Relaxed surfaces of Mg3Ti2N4 (P-3m1)

Miller indices refer to the conventional cell with roughly a = 3.0 Å, c = 12.3 Å. A slab's termination, or an adsorbate's site, needn't be the most stable one. Unless it was free, the lattice is the bulk crystal's, which may come from another functional.

A (0001) slab (3 Mg, 4 N and 2 Ti atoms), relaxed in r2SCAN:
9
Lattice="3.0248 0 0 -1.5124 2.6195 0 0 0 24.4994" pbc="T T F"
Mg 1.512 0.873 7.357
N 0 0 8.572
Ti 0 1.746 9.788
N 1.512 0.873 10.908
Mg 0 0 12.25
N 0 1.746 13.591
Ti 1.512 0.873 14.712
N 0 0 15.928
Mg 0 1.746 17.142

A (0001) slab with Cl added as an adsorbate (1 Cl, 9 Mg, 12 N and 6 Ti atoms), relaxed in r2SCAN with the first 18 atoms held:
28
Lattice="0 5.239 0 -4.5371 2.6195 0 0 0 24.4994" pbc="T T F"
Mg -1.512 0.873 6.107
Mg -3.025 3.493 6.107
Mg 0 3.493 6.107
N 0 0 7.322
N -1.512 2.62 7.322
N -3.025 5.239 7.322
Ti -3.025 1.746 8.538
Ti 0 1.746 8.538
Ti -1.512 4.366 8.538
N -1.512 0.873 9.658
N -3.025 3.493 9.658
N 0 3.493 9.658
Mg 0 0 11
Mg -1.512 2.62 11
Mg -3.025 5.239 11
N -3.025 1.746 12.341
N 0 1.746 12.341
N -1.512 4.366 12.341
Ti -3.024 3.492 13.445
Ti -4.536 6.112 13.445
Ti -1.511 0.873 13.478
N -4.53 2.616 14.703
N -1.512 2.627 14.702
N -3.031 5.235 14.702
Mg -3.011 1.738 15.845
Mg -0.013 1.739 15.845
Mg -1.512 4.381 15.845
Cl -1.512 0.873 17.647

A (0001) slab with Cl added as an adsorbate (1 Cl, 9 Mg, 12 N and 6 Ti atoms), relaxed in r2SCAN with the first 18 atoms held:
28
Lattice="0 5.239 0 -4.5371 2.6195 0 0 0 24.4994" pbc="T T F"
Mg -1.512 0.873 6.107
Mg -3.025 3.493 6.107
Mg 0 3.493 6.107
N 0 0 7.322
N -1.512 2.62 7.322
N -3.025 5.239 7.322
Ti -3.025 1.746 8.538
Ti 0 1.746 8.538
Ti -1.512 4.366 8.538
N -1.512 0.873 9.658
N -3.025 3.493 9.658
N 0 3.493 9.658
Mg 0 0 11
Mg -1.512 2.62 11
Mg -3.025 5.239 11
N -3.025 1.746 12.341
N 0 1.746 12.341
N -1.512 4.366 12.341
Ti -3.022 3.492 13.452
Ti 0 3.488 13.455
Ti -1.515 6.111 13.452
N -1.512 2.619 14.748
N -3.026 5.238 14.748
N 0 5.237 14.654
Mg 0 1.705 15.834
Mg -3.057 1.765 15.836
Mg -1.48 4.384 15.836
Cl 0 5.232 17.712

A (0001) slab with OH added as an adsorbate (1 H, 9 Mg, 12 N, 1 O and 6 Ti atoms), relaxed in r2SCAN with the first 18 atoms held:
29
Lattice="0 5.239 0 -4.5371 2.6195 0 0 0 24.4994" pbc="T T F"
Mg -1.512 0.873 6.107
Mg -3.025 3.493 6.107
Mg 0 3.493 6.107
N 0 0 7.322
N -1.512 2.62 7.322
N -3.025 5.239 7.322
Ti -3.025 1.746 8.538
Ti 0 1.746 8.538
Ti -1.512 4.366 8.538
N -1.512 0.873 9.658
N -3.025 3.493 9.658
N 0 3.493 9.658
Mg 0 0 11
Mg -1.512 2.62 11
Mg -3.025 5.239 11
N -3.025 1.746 12.341
N 0 1.746 12.341
N -1.512 4.366 12.341
Ti -1.512 6.111 13.445
Ti -3.025 3.491 13.469
Ti 0 3.491 13.468
N -4.519 2.609 14.674
N -1.513 2.64 14.674
N -3.043 5.229 14.674
Mg -2.974 1.717 15.889
Mg -0.051 1.717 15.889
Mg -1.512 4.424 15.889
O -1.512 0.873 17.027
H -1.51 0.877 17.985

A (0001) slab with OH added as an adsorbate (1 H, 9 Mg, 12 N, 1 O and 6 Ti atoms), relaxed in r2SCAN with the first 18 atoms held:
29
Lattice="0 5.239 0 -4.5371 2.6195 0 0 0 24.4994" pbc="T T F"
Mg -1.512 0.873 6.107
Mg -3.025 3.493 6.107
Mg 0 3.493 6.107
N 0 0 7.322
N -1.512 2.62 7.322
N -3.025 5.239 7.322
Ti -3.025 1.746 8.538
Ti 0 1.746 8.538
Ti -1.512 4.366 8.538
N -1.512 0.873 9.658
N -3.025 3.493 9.658
N 0 3.493 9.658
Mg 0 0 11
Mg -1.512 2.62 11
Mg -3.025 5.239 11
N -3.025 1.746 12.341
N 0 1.746 12.341
N -1.512 4.366 12.341
Ti -3.03 3.488 13.46
Ti 0 3.498 13.461
Ti -1.507 6.108 13.46
N 0 0 14.576
N -1.512 2.62 14.745
N -3.025 5.239 14.745
Mg 0 1.676 15.889
Mg -3.085 1.781 15.889
Mg -1.452 4.401 15.889
O 0 5.238 17.11
H 0 5.234 18.073

A (0001) slab (9 Mg, 12 N and 6 Ti atoms), relaxed in HSE06+D4 with the first 18 atoms held:
27
Lattice="0 5.239 0 -4.5371 2.6195 0 0 0 24.4994" pbc="T T F"
Mg -1.512 0.873 6.107
Mg -3.025 3.493 6.107
Mg 0 3.493 6.107
N 0 0 7.322
N -1.512 2.62 7.322
N -3.025 5.239 7.322
Ti -3.025 1.746 8.538
Ti 0 1.746 8.538
Ti -1.512 4.366 8.538
N -1.512 0.873 9.658
N -3.025 3.493 9.658
N 0 3.493 9.658
Mg 0 0 11
Mg -1.512 2.62 11
Mg -3.025 5.239 11
N -3.025 1.746 12.341
N 0 1.746 12.341
N -1.512 4.366 12.341
Ti -1.512 0.873 13.437
Ti -3.025 3.493 13.437
Ti 0 3.493 13.437
N 0 0 14.627
N -1.512 2.62 14.627
N -3.025 5.239 14.627
Mg -3.025 1.746 15.857
Mg 0 1.746 15.857
Mg -1.512 4.366 15.857

A (0001) slab with Cl added as an adsorbate (1 Cl, 9 Mg, 12 N and 6 Ti atoms), relaxed in HSE06+D4 with the first 18 atoms held:
28
Lattice="0 5.239 0 -4.5371 2.6195 0 0 0 24.4994" pbc="T T F"
Mg -1.512 0.873 6.107
Mg -3.025 3.493 6.107
Mg 0 3.493 6.107
N 0 0 7.322
N -1.512 2.62 7.322
N -3.025 5.239 7.322
Ti -3.025 1.746 8.538
Ti 0 1.746 8.538
Ti -1.512 4.366 8.538
N -1.512 0.873 9.658
N -3.025 3.493 9.658
N 0 3.493 9.658
Mg 0 0 11
Mg -1.512 2.62 11
Mg -3.025 5.239 11
N -3.025 1.746 12.341
N 0 1.746 12.341
N -1.512 4.366 12.341
Ti -3.024 3.492 13.419
Ti -4.536 6.112 13.419
Ti -1.512 0.873 13.453
N -4.531 2.616 14.653
N -1.512 2.627 14.653
N -3.031 5.235 14.653
Mg -3.014 1.74 15.798
Mg -0.011 1.74 15.798
Mg -1.512 4.378 15.798
Cl -1.512 0.873 17.572

A (0001) slab with OH added as an adsorbate (1 H, 9 Mg, 12 N, 1 O and 6 Ti atoms), relaxed in HSE06+D4 with the first 18 atoms held:
29
Lattice="0 5.239 0 -4.5371 2.6195 0 0 0 24.4994" pbc="T T F"
Mg -1.512 0.873 6.107
Mg -3.025 3.493 6.107
Mg 0 3.493 6.107
N 0 0 7.322
N -1.512 2.62 7.322
N -3.025 5.239 7.322
Ti -3.025 1.746 8.538
Ti 0 1.746 8.538
Ti -1.512 4.366 8.538
N -1.512 0.873 9.658
N -3.025 3.493 9.658
N 0 3.493 9.658
Mg 0 0 11
Mg -1.512 2.62 11
Mg -3.025 5.239 11
N -3.025 1.746 12.341
N 0 1.746 12.341
N -1.512 4.366 12.341
Ti -3.025 3.492 13.446
Ti 0 3.492 13.445
Ti -1.512 6.111 13.429
N -4.522 2.611 14.617
N -1.512 2.638 14.617
N -3.04 5.23 14.617
Mg -2.978 1.719 15.861
Mg -0.047 1.719 15.861
Mg -1.512 4.419 15.861
O -1.513 6.112 16.972
H -1.513 6.111 17.928
